Relaxed crystal structures

FeTiSnO6 (P-31c), relaxed in r2SCAN+U+rVV10:
{"group": "P-31c", "cell": {"a": 5.149, "c": 8.551}, "sites": [["Fe", "2b", 0, 0, 0], ["Ti", "2c", "1/3", "2/3", 0.25], ["Sn", "2d", "2/3", "1/3", 0.25], ["O", "12i", 0.0155, 0.3431, 0.1268]]}

FeTiSnO6 (P42nm), relaxed in r2SCAN+U+rVV10:
{"group": "P4_2nm", "cell": {"a": 4.658, "c": 9.007}, "sites": [["Fe", "2a", 0, 0, 0], ["Sn", "2a", 0, 0, 0.3358], ["Ti", "2a", 0, 0, 0.6643], ["O", "4c", 0.3033, 0.3033, 0.0098], ["O", "4c", 0.3149, 0.3149, 0.338], ["O", "4c", 0.3048, 0.3048, 0.6597]]}

FeTiSnO6 (P21), relaxed in r2SCAN+U+rVV10:
{"group": "P2_1", "cell": {"a": 5.485, "b": 4.837, "c": 30.876, "beta": 90.06}, "sites": [["Fe", "2a", 0.201, 0, 0.1343], ["Fe", "2a", 0.2319, 0.5391, 0.913], ["Fe", "2a", 0.2678, 0.4881, 0.0883], ["Fe", "2a", 0.298, 0.0276, 0.8657], ["Ti", "2a", 0.0613, 0.503, 0.288], ["Ti", "2a", 0.1432, 0.5095, 0.7903], ["Ti", "2a", 0.3571, 0.5174, 0.2099], ["Ti", "2a", 0.4384, 0.5241, 0.712], ["Sn", "2a", 0.0897, 0.514, 0.5432], ["Sn", "2a", 0.2304, 0.0124, 0.3705], ["Sn", "2a", 0.2696, 0.0151, 0.6295], ["Sn", "2a", 0.4103, 0.5135, 0.4568], ["O", "2a", 0.0231, 0.2049, 0.8938], ["O", "2a", 0.0387, 0.6888, 0.3448], ["O", "2a", 0.0514, 0.3314, 0.2315], ["O", "2a", 0.0728, 0.6956, 0.6038], ["O", "2a", 0.091, 0.1723, 0.0754], ["O", "2a", 0.1073, 0.3312, 0.4826], ["O", "2a", 0.145, 0.8283, 0.1898], ["O", "2a", 0.1605, 0.6688, 0.8502], ["O", "2a", 0.1605, 0.3357, 0.7343], ["O", "2a", 0.2138, 0.8316, 0.4311], ["O", "2a", 0.2292, 0.5917, 0.0078], ["O", "2a", 0.2457, 0.8223, 0.6893], ["O", "2a", 0.2543, 0.2053, 0.3107], ["O", "2a", 0.2763, 0.4149, 0.981], ["O", "2a", 0.2862, 0.1959, 0.5689], ["O", "2a", 0.3394, 0.692, 0.2658], ["O", "2a", 0.3399, 0.3574, 0.1504], ["O", "2a", 0.3545, 0.1989, 0.8102], ["O", "2a", 0.3927, 0.6963, 0.5174], ["O", "2a", 0.4086, 0.8562, 0.9244], ["O", "2a", 0.4272, 0.3319, 0.3962], ["O", "2a", 0.4485, 0.6961, 0.7684], ["O", "2a", 0.4612, 0.3388, 0.6552], ["O", "2a", 0.4775, 0.823, 0.1065]]}

FeTiSnO6 (P2/m), relaxed in r2SCAN+U+rVV10:
{"group": "P2/m", "cell": {"a": 19.653, "b": 3.083, "c": 14.776, "beta": 110.99}, "sites": [["Ti", "2m", 0.0324, 0, 0.2957], ["Fe", "2m", 0.1701, 0, 0.6318], ["Ti", "2m", 0.6806, 0, 0.0209], ["Sn", "1f", 0, 0.5, 0.5], ["Sn", "2n", 0.8572, 0.5, 0.1612], ["Ti", "2n", 0.143, 0.5, 0.2402], ["Ti", "2n", 0.2788, 0.5, 0.5585], ["Fe", "2n", 0.3706, 0.5, 0.1732], ["Sn", "1h", 0.5, 0.5, 0.5], ["Sn", "2m", 0.3206, 0, 0.3622], ["Sn", "2m", 0.4584, 0, 0.7019], ["Fe", "2n", 0.3401, 0.5, 0.7885], ["Fe", "2m", 0.8119, 0, 0.9362], ["O", "2n", 0.8915, 0.5, 0.4194], ["O", "2m", 0.985, 0, 0.5842], ["O", "2n", 0.7495, 0.5, 0.0752], ["O", "2n", 0.9676, 0.5, 0.2389], ["O", "2m", 0.8426, 0, 0.2419], ["O", "2m", 0.8666, 0, 0.0716], ["O", "2m", 0.2099, 0, 0.2892], ["O", "2m", 0.4292, 0, 0.4457], ["O", "2n", 0.3052, 0.5, 0.4458], ["O", "2n", 0.333, 0.5, 0.28], ["O", "2m", 0.3479, 0, 0.6215], ["O", "2m", 0.567, 0, 0.7853], ["O", "2n", 0.4338, 0.5, 0.7774], ["O", "2n", 0.4749, 0.5, 0.6223], ["O", "2n", 0.1005, 0.5, 0.3388], ["O", "2m", 0.0771, 0, 0.1949], ["O", "2n", 0.2517, 0.5, 0.6807], ["O", "2m", 0.2161, 0, 0.5249], ["O", "2n", 0.6229, 0.5, 0.9626], ["O", "2m", 0.7085, 0, 0.9026], ["O", "2m", 0.3423, 0, 0.8608], ["O", "2n", 0.8359, 0.5, 0.8832], ["O", "2n", 0.982, 0.5, 0.0256], ["O", "2m", 0.5032, 0, 0.0422]]}

FeTiSnO6 (Cm), relaxed in r2SCAN+U+rVV10:
{"group": "Cm", "cell": {"a": 14.349, "b": 3.082, "c": 20.328, "beta": 97.85}, "sites": [["Fe", "2a", 0.0947, 0, 0.0077], ["Fe", "2a", 0.3989, 0, 0.9859], ["Fe", "2a", 0.5055, 0, 0.1416], ["Fe", "2a", 0.9884, 0, 0.8519], ["Sn", "2a", 0.7865, 0, 0.1127], ["Sn", "2a", 0.7072, 0, 0.8812], ["Sn", "2a", 0.7193, 0, 0.3792], ["Sn", "2a", 0.3133, 0, 0.7422], ["Ti", "2a", 0.1764, 0, 0.245], ["Ti", "2a", 0.2766, 0, 0.5129], ["Ti", "2a", 0.9542, 0, 0.6268], ["Ti", "2a", 0.634, 0, 0.6213], ["O", "2a", 0.5233, 0, 0.0519], ["O", "2a", 0.9704, 0, 0.9417], ["O", "2a", 0.7297, 0, 0.2019], ["O", "2a", 0.7621, 0, 0.7913], ["O", "2a", 0.8525, 0, 0.0301], ["O", "2a", 0.6409, 0, 0.9634], ["O", "2a", 0.1991, 0, 0.0816], ["O", "2a", 0.2948, 0, 0.9115], ["O", "2a", 0.376, 0, 0.1492], ["O", "2a", 0.1184, 0, 0.8442], ["O", "2a", 0.0603, 0, 0.1817], ["O", "2a", 0.436, 0, 0.8104], ["O", "2a", 0.2705, 0, 0.3271], ["O", "2a", 0.626, 0, 0.2915], ["O", "2a", 0.8201, 0, 0.4653], ["O", "2a", 0.1733, 0, 0.4323], ["O", "2a", 0.3856, 0, 0.5772], ["O", "2a", 0.7166, 0, 0.5555], ["O", "2a", 0.062, 0, 0.579], ["O", "2a", 0.5215, 0, 0.6694], ["O", "2a", 0.1968, 0, 0.6711], ["O", "2a", 0.8689, 0, 0.6933], ["O", "2a", 0.9376, 0, 0.2906], ["O", "2a", 0.9623, 0, 0.3497]]}

FeTiSnO6 (P2), relaxed in r2SCAN+U+rVV10:
{"group": "P2", "cell": {"a": 14.967, "b": 3.088, "c": 19.467, "beta": 111.99}, "sites": [["Fe", "2e", 0.1376, 0, 0.1711], ["Fe", "2e", 0.2914, 0.4876, 0.3494], ["Fe", "2e", 0.3245, 0.498, 0.6291], ["Fe", "2e", 0.4404, 0.986, 0.8182], ["Ti", "2e", 0.1969, 0.9947, 0.4619], ["Ti", "2e", 0.2031, 0.9929, 0.9693], ["Ti", "2e", 0.2661, 0.4895, 0.8622], ["Ti", "2e", 0.3353, 0.5331, 0.143], ["Sn", "1a", 0, 0.4935, 0], ["Sn", "1b", 0, 0.4904, 0.5], ["Sn", "2e", 0.0584, 0.4898, 0.2794], ["Sn", "2e", 0.1427, 0.99, 0.6818], ["Sn", "2e", 0.4771, 0.9866, 0.3188], ["O", "2e", 0.0249, 0.9897, 0.2066], ["O", "2e", 0.0558, 0.9904, 0.5716], ["O", "2e", 0.0637, 0.4899, 0.6988], ["O", "2e", 0.0815, 0.9933, 0.9826], ["O", "2e", 0.0889, 0.4973, 0.1086], ["O", "2e", 0.1165, 0.9897, 0.3535], ["O", "2e", 0.1223, 0.4912, 0.475], ["O", "2e", 0.1639, 0.4906, 0.9002], ["O", "2e", 0.1874, 0.4823, 0.2563], ["O", "2e", 0.2201, 0.9895, 0.794], ["O", "2e", 0.2225, 0.4899, 0.668], ["O", "2e", 0.2591, 0.4911, 0.0368], ["O", "2e", 0.2642, 0.9963, 0.1571], ["O", "2e", 0.2645, 0.4905, 0.437], ["O", "2e", 0.2777, 0.9943, 0.5648], ["O", "2e", 0.3076, 0.99, 0.9297], ["O", "2e", 0.3624, 0.987, 0.3527], ["O", "2e", 0.3897, 0.4859, 0.8439], ["O", "2e", 0.403, 0.9774, 0.7129], ["O", "2e", 0.4116, 0.4864, 0.2492], ["O", "2e", 0.4232, 0.9802, 0.1376], ["O", "2e", 0.4516, 0.4862, 0.6165], ["O", "2e", 0.4601, 0.9845, 0.5009], ["O", "2e", 0.4715, 0.4871, 0.0152]]}

FeTiSnO6 (P-1), relaxed in r2SCAN+U+rVV10:
{"group": "P-1", "cell": {"a": 3.078, "b": 14.817, "c": 19.348, "alpha": 70.66, "beta": 89.95, "gamma": 89.79}, "sites": [["Fe", "2i", 0.2425, 0.0188, 0.3539], ["Fe", "2i", 0.2471, 0.097, 0.4728], ["Fe", "2i", 0.2524, 0.3817, 0.6363], ["Fe", "2i", 0.2529, 0.7664, 0.1952], ["Ti", "2i", 0.2421, 0.0952, 0.9656], ["Ti", "2i", 0.2462, 0.7141, 0.9869], ["Ti", "2i", 0.2547, 0.3649, 0.1169], ["Ti", "2i", 0.2644, 0.1526, 0.6975], ["Sn", "2i", 0.2474, 0.7106, 0.4825], ["Sn", "2i", 0.248, 0.776, 0.7081], ["Sn", "2i", 0.2502, 0.4233, 0.3382], ["Sn", "2i", 0.2511, 0.4343, 0.8412], ["O", "2i", 0.1851, 0.8993, 0.8302], ["O", "2i", 0.238, 0.8763, 0.2402], ["O", "2i", 0.2433, 0.7907, 0.3735], ["O", "2i", 0.2437, 0.961, 0.4595], ["O", "2i", 0.2455, 0.835, 0.0033], ["O", "2i", 0.2468, 0.6007, 0.9476], ["O", "2i", 0.247, 0.6885, 0.8138], ["O", "2i", 0.2482, 0.5503, 0.3617], ["O", "2i", 0.2476, 0.6391, 0.1853], ["O", "2i", 0.2493, 0.6207, 0.5891], ["O", "2i", 0.2488, 0.8801, 0.6024], ["O", "2i", 0.2486, 0.9735, 0.0534], ["O", "2i", 0.2501, 0.1822, 0.8678], ["O", "2i", 0.2504, 0.4862, 0.1374], ["O", "2i", 0.2503, 0.5258, 0.7326], ["O", "2i", 0.2509, 0.2966, 0.3192], ["O", "2i", 0.2516, 0.3659, 0.5427], ["O", "2i", 0.2538, 0.1413, 0.2775], ["O", "2i", 0.2536, 0.2151, 0.4932], ["O", "2i", 0.2539, 0.3412, 0.946], ["O", "2i", 0.2569, 0.038, 0.6719], ["O", "2i", 0.2565, 0.2551, 0.0793], ["O", "2i", 0.2618, 0.2751, 0.7236], ["O", "2i", 0.3305, 0.9644, 0.8473]]}

FeTiSnO6 (P21/c), relaxed in r2SCAN+U+rVV10:
{"group": "P2_1/c", "cell": {"a": 31.218, "b": 4.83, "c": 5.499, "beta": 90.29}, "sites": [["Fe", "4e", 0.0341, -0.0076, 0.815], ["Fe", "4e", 0.085, 0.0006, 0.2588], ["Sn", "4e", 0.1627, -0.0025, 0.9117], ["Sn", "4e", 0.2476, 0.0057, 0.59], ["Ti", "4e", 0.3307, -0.0252, 0.2806], ["Ti", "4e", 0.4043, 0.044, -0.0425], ["O", "4e", 0.0238, 0.1549, 0.1638], ["O", "4e", 0.0586, 0.6897, 0.0345], ["O", "4e", 0.0994, 0.156, 0.9154], ["O", "4e", 0.1406, 0.665, 0.7269], ["O", "4e", 0.1866, 0.3248, 0.1029], ["O", "4e", 0.2236, 0.6743, 0.398], ["O", "4e", 0.2732, 0.3289, 0.7819], ["O", "4e", 0.3073, 0.6891, 0.0708], ["O", "4e", 0.3506, 0.3133, 0.4851], ["O", "4e", 0.3851, 0.6902, 0.7782], ["O", "4e", 0.4275, 0.2894, 0.1988], ["O", "4e", 0.4875, 0.9055, 0.0052]]}

FeTiSnO6 (P-421m), relaxed in r2SCAN+U+rVV10:
{"group": "P-42_1m", "cell": {"a": 4.66, "c": 35.904}, "sites": [["Fe", "2c", 0, 0.5, 0.0197], ["Fe", "2c", 0, 0.5, 0.0975], ["Fe", "2c", 0, 0.5, 0.2586], ["Fe", "2c", 0, 0.5, 0.9419], ["Ti", "2c", 0, 0.5, 0.1779], ["Ti", "2c", 0, 0.5, 0.7017], ["Ti", "2c", 0, 0.5, 0.7806], ["Ti", "2c", 0, 0.5, 0.8629], ["Sn", "2c", 0, 0.5, 0.3424], ["Sn", "2c", 0, 0.5, 0.4324], ["Sn", "2c", 0, 0.5, 0.5227], ["Sn", "2c", 0, 0.5, 0.6131], ["O", "4e", 0.184, 0.684, 0.0585], ["O", "4e", 0.1877, 0.6877, 0.9037], ["O", "4e", 0.1836, 0.6836, 0.9809], ["O", "4e", 0.1911, 0.6911, 0.6586], ["O", "4e", 0.1923, 0.6923, 0.137], ["O", "4e", 0.1939, 0.6939, 0.3872], ["O", "4e", 0.1938, 0.6938, 0.4775], ["O", "4e", 0.1938, 0.6938, 0.5678], ["O", "4e", 0.191, 0.691, 0.2194], ["O", "4e", 0.1896, 0.6896, 0.741], ["O", "4e", 0.1956, 0.6956, 0.8221], ["O", "4e", 0.194, 0.694, 0.2973]]}
